Relaxed structures from a DFT study of interstitial N in GaN (P63mc)

They can include metastable forms, forms that only their symmetry keeps from distorting, and reference structures, such as a clean host or a free molecule. Many lattices were held, and may come from another functional. Learned potentials proposed many of the starting structures, and made any amorphous part.

A supercell with the defect (36 Ga and 37 N atoms, net moment 1 μB), relaxed in r2SCAN:
73
Lattice="-7.9599 2.7574 5.1846 7.9599 -2.7574 5.1846 4.7759 8.2721 5.1846" pbc="T T T"
N 0.025 1.85 1.975
Ga -1.57 0.908 2.537
Ga 1.598 0.925 2.606
N -1.597 0.92 4.511
N 3.167 3.687 4.544
N 6.367 -1.722 4.642
N 1.589 0.916 4.559
N 4.758 0.949 4.554
N -3.191 3.686 4.556
N -0.011 3.65 4.561
Ga 4.75 -0.879 5.227
Ga -3.176 1.844 5.185
Ga -0.016 1.812 5.194
Ga 6.366 1.832 5.202
Ga 3.169 1.853 5.198
Ga -1.592 4.586 5.193
Ga 1.57 4.563 5.222
Ga 4.773 4.578 5.175
N 3.195 7.352 7.045
N 3.17 1.84 7.149
N -3.243 1.928 7.13
N -4.806 4.639 7.14
N -1.575 4.556 7.145
N 4.737 4.578 7.113
N 7.855 4.612 7.123
N 6.377 7.373 7.122
N 4.802 -0.901 7.161
N -0.019 1.816 7.153
N 6.361 1.833 7.152
N 1.583 4.577 7.16
N -0.002 7.355 7.165
Ga 1.615 6.437 7.718
Ga 4.784 6.429 7.688
Ga 1.586 0.9 7.781
Ga 4.767 0.928 7.795
Ga 7.952 0.913 7.798
Ga -3.222 3.744 7.785
Ga 0.012 3.663 7.801
Ga 3.167 3.673 7.791
Ga 6.303 3.673 7.777
Ga -1.549 6.369 7.795
Ga 7.953 6.444 7.773
Ga -4.786 6.471 7.781
Ga 0.073 9.187 7.802
Ga -1.673 1.157 7.904
Ga 9.303 3.641 7.906
N 4.846 6.392 9.626
N 1.59 0.924 9.73
N 3.172 3.687 9.742
N 6.357 3.66 9.727
N -1.585 6.418 9.736
N 1.591 6.445 9.692
N 7.983 6.429 9.725
N -3.131 9.163 9.697
N 0.017 9.193 9.744
N 9.452 3.629 9.829
N 0.011 3.694 9.75
Ga 11.13 4.606 10.149
Ga 3.24 7.323 10.16
Ga 6.384 7.342 10.346
Ga 3.177 1.847 10.376
Ga 0.03 1.867 10.408
Ga 1.594 4.629 10.377
Ga 4.778 4.585 10.355
Ga 7.913 4.606 10.412
Ga 0.001 7.352 10.361
Ga -1.575 10.118 10.369
N 3.639 7.086 12.001
N 4.833 4.487 12.308
N 1.573 4.637 12.337
N 6.49 7.349 12.301
Ga 5.044 6.278 12.963
N 2.839 7.556 12.983

A supercell with the defect (36 Ga and 37 N atoms, net moment 1 μB), relaxed in HSE06:
73
Lattice="-7.9599 2.7574 5.1846 7.9599 -2.7574 5.1846 4.7759 8.2721 5.1846" pbc="T T T"
N 0.023 1.85 1.975
Ga -1.572 0.911 2.538
Ga 1.596 0.925 2.605
N -1.596 0.92 4.513
N 3.167 3.687 4.546
N 6.366 -1.726 4.64
N 1.589 0.916 4.559
N 4.759 0.948 4.555
N -3.191 3.686 4.557
N -0.011 3.652 4.562
Ga 4.751 -0.88 5.226
Ga -3.177 1.845 5.185
Ga -0.016 1.814 5.193
Ga 6.366 1.833 5.201
Ga 3.17 1.853 5.197
Ga -1.593 4.586 5.192
Ga 1.57 4.565 5.221
Ga 4.773 4.578 5.174
N -3.241 1.928 7.132
N -4.806 4.638 7.141
N -1.576 4.558 7.146
N 4.738 4.578 7.113
N 7.858 4.61 7.126
N 3.195 7.352 7.057
N 6.377 7.372 7.121
N 4.8 -0.901 7.162
N -0.02 1.818 7.155
N 3.17 1.84 7.15
N 6.361 1.833 7.152
N 1.583 4.577 7.159
N -0.002 7.354 7.165
Ga 1.613 6.436 7.72
Ga 4.786 6.428 7.69
Ga 1.585 0.901 7.781
Ga 4.767 0.928 7.794
Ga 7.951 0.913 7.797
Ga -3.221 3.742 7.784
Ga 0.012 3.665 7.8
Ga 3.167 3.674 7.79
Ga 6.304 3.674 7.777
Ga -1.551 6.37 7.794
Ga 7.953 6.444 7.773
Ga -4.786 6.468 7.781
Ga 0.071 9.187 7.8
Ga -1.673 1.152 7.902
Ga 9.309 3.642 7.905
N 4.847 6.391 9.627
N 1.59 0.924 9.731
N 3.173 3.687 9.743
N 6.358 3.66 9.728
N -1.585 6.419 9.737
N 1.592 6.444 9.695
N 7.983 6.429 9.726
N -3.134 9.165 9.696
N 0.016 9.192 9.744
N 9.456 3.631 9.827
N 0.011 3.694 9.751
Ga 11.13 4.606 10.158
Ga 3.241 7.323 10.153
Ga 6.385 7.342 10.347
Ga 3.177 1.848 10.375
Ga 0.027 1.866 10.406
Ga 1.593 4.628 10.378
Ga 4.779 4.584 10.355
Ga 7.916 4.606 10.411
Ga 0.001 7.353 10.362
Ga -1.576 10.118 10.367
N 3.639 7.086 11.994
N 4.833 4.489 12.31
N 1.573 4.636 12.34
N 6.487 7.348 12.304
Ga 5.039 6.28 12.961
N 2.841 7.556 12.964

A supercell with the defect (36 Ga and 37 N atoms, net moment 1 μB), relaxed in PBEsol:
73
Lattice="-7.9599 2.7574 5.1846 7.9599 -2.7574 5.1846 4.7759 8.2721 5.1846" pbc="T T T"
N 0.023 1.85 1.975
Ga -1.57 0.907 2.538
Ga 1.596 0.925 2.605
N -1.598 0.921 4.512
N 3.167 3.687 4.545
N 6.367 -1.72 4.639
N 1.589 0.916 4.558
N 4.758 0.95 4.553
N -3.192 3.688 4.555
N -0.011 3.65 4.561
Ga 4.749 -0.879 5.227
Ga -3.177 1.846 5.182
Ga -0.017 1.812 5.193
Ga 6.367 1.831 5.202
Ga 3.169 1.853 5.198
Ga -1.592 4.586 5.192
Ga 1.569 4.562 5.223
Ga 4.774 4.577 5.174
N 3.196 7.352 7.043
N 3.168 1.839 7.149
N -3.249 1.934 7.127
N -4.809 4.641 7.139
N -1.574 4.553 7.144
N 4.737 4.578 7.113
N 7.857 4.614 7.122
N 6.375 7.372 7.121
N 4.802 -0.901 7.161
N -0.021 1.816 7.152
N 6.361 1.832 7.151
N 1.583 4.577 7.16
N 0 7.353 7.166
Ga 1.619 6.438 7.721
Ga 4.783 6.43 7.691
Ga 1.583 0.898 7.781
Ga 4.767 0.928 7.794
Ga 7.952 0.913 7.798
Ga -3.224 3.748 7.784
Ga 0.013 3.662 7.801
Ga 3.167 3.673 7.791
Ga 6.303 3.674 7.777
Ga -1.546 6.365 7.796
Ga 7.951 6.446 7.773
Ga -4.786 6.471 7.781
Ga 0.073 9.186 7.801
Ga -1.679 1.168 7.901
Ga 9.3 3.64 7.909
N 4.846 6.391 9.629
N 1.589 0.923 9.729
N 3.172 3.686 9.742
N 6.358 3.66 9.725
N -1.583 6.417 9.736
N 1.596 6.447 9.695
N 7.983 6.429 9.724
N -3.129 9.16 9.692
N 0.016 9.193 9.743
N 9.452 3.628 9.83
N 0.013 3.695 9.751
Ga 11.132 4.605 10.142
Ga 3.245 7.325 10.175
Ga 6.384 7.342 10.346
Ga 3.176 1.847 10.375
Ga 0.029 1.868 10.407
Ga 1.595 4.631 10.378
Ga 4.778 4.583 10.355
Ga 7.913 4.606 10.413
Ga 0.003 7.353 10.36
Ga -1.577 10.116 10.367
N 3.637 7.083 12.015
N 4.837 4.478 12.306
N 1.573 4.639 12.338
N 6.49 7.348 12.3
Ga 5.046 6.269 12.958
N 2.84 7.563 12.99

A supercell with the defect (36 Ga and 37 N atoms, net moment 1 μB), relaxed in RPBE:
73
Lattice="-7.9599 2.7574 5.1846 7.9599 -2.7574 5.1846 4.7759 8.2721 5.1846" pbc="T T T"
N 0.026 1.85 1.977
Ga -1.569 0.905 2.535
Ga 1.598 0.924 2.608
N -1.599 0.921 4.51
N 3.167 3.688 4.544
N 6.368 -1.718 4.644
N 1.59 0.915 4.559
N 4.757 0.95 4.553
N -0.011 3.649 4.561
N -3.192 3.688 4.556
Ga 4.748 -0.878 5.227
Ga -3.176 1.846 5.181
Ga -0.017 1.81 5.192
Ga 6.367 1.83 5.202
Ga 3.168 1.854 5.199
Ga -1.591 4.586 5.192
Ga 1.569 4.56 5.224
Ga 4.774 4.576 5.174
N 3.196 7.352 7.037
N 3.168 1.839 7.15
N -3.248 1.934 7.125
N -4.809 4.643 7.14
N -1.573 4.551 7.143
N 4.735 4.578 7.113
N 7.854 4.614 7.118
N 6.377 7.373 7.123
N 4.804 -0.9 7.162
N -0.019 1.813 7.15
N 6.362 1.832 7.152
N 1.583 4.576 7.162
N -0.001 7.354 7.167
Ga 1.619 6.438 7.717
Ga 4.782 6.431 7.686
Ga 1.583 0.897 7.78
Ga 4.767 0.93 7.795
Ga 7.953 0.913 7.798
Ga -3.224 3.749 7.784
Ga 0.015 3.66 7.802
Ga 3.167 3.672 7.793
Ga 6.301 3.674 7.777
Ga -1.545 6.363 7.796
Ga 7.953 6.444 7.772
Ga -4.787 6.474 7.781
Ga 0.075 9.186 7.803
Ga -1.676 1.171 7.902
Ga 9.295 3.638 7.908
N 4.845 6.392 9.625
N 1.59 0.923 9.729
N 3.171 3.687 9.743
N 6.357 3.66 9.725
N -1.584 6.416 9.737
N 1.592 6.448 9.692
N 7.984 6.428 9.723
N -3.129 9.161 9.697
N 0.016 9.194 9.744
N 9.451 3.627 9.833
N 0.013 3.695 9.751
Ga 11.132 4.606 10.141
Ga 3.24 7.326 10.169
Ga 6.383 7.341 10.345
Ga 3.176 1.848 10.375
Ga 0.033 1.868 10.409
Ga 1.595 4.632 10.377
Ga 4.777 4.585 10.355
Ga 7.911 4.608 10.414
Ga 0.002 7.352 10.358
Ga -1.576 10.118 10.369
N 3.637 7.082 12.012
N 4.836 4.478 12.306
N 1.574 4.639 12.336
N 6.493 7.349 12.299
Ga 5.05 6.27 12.963
N 2.84 7.561 12.996
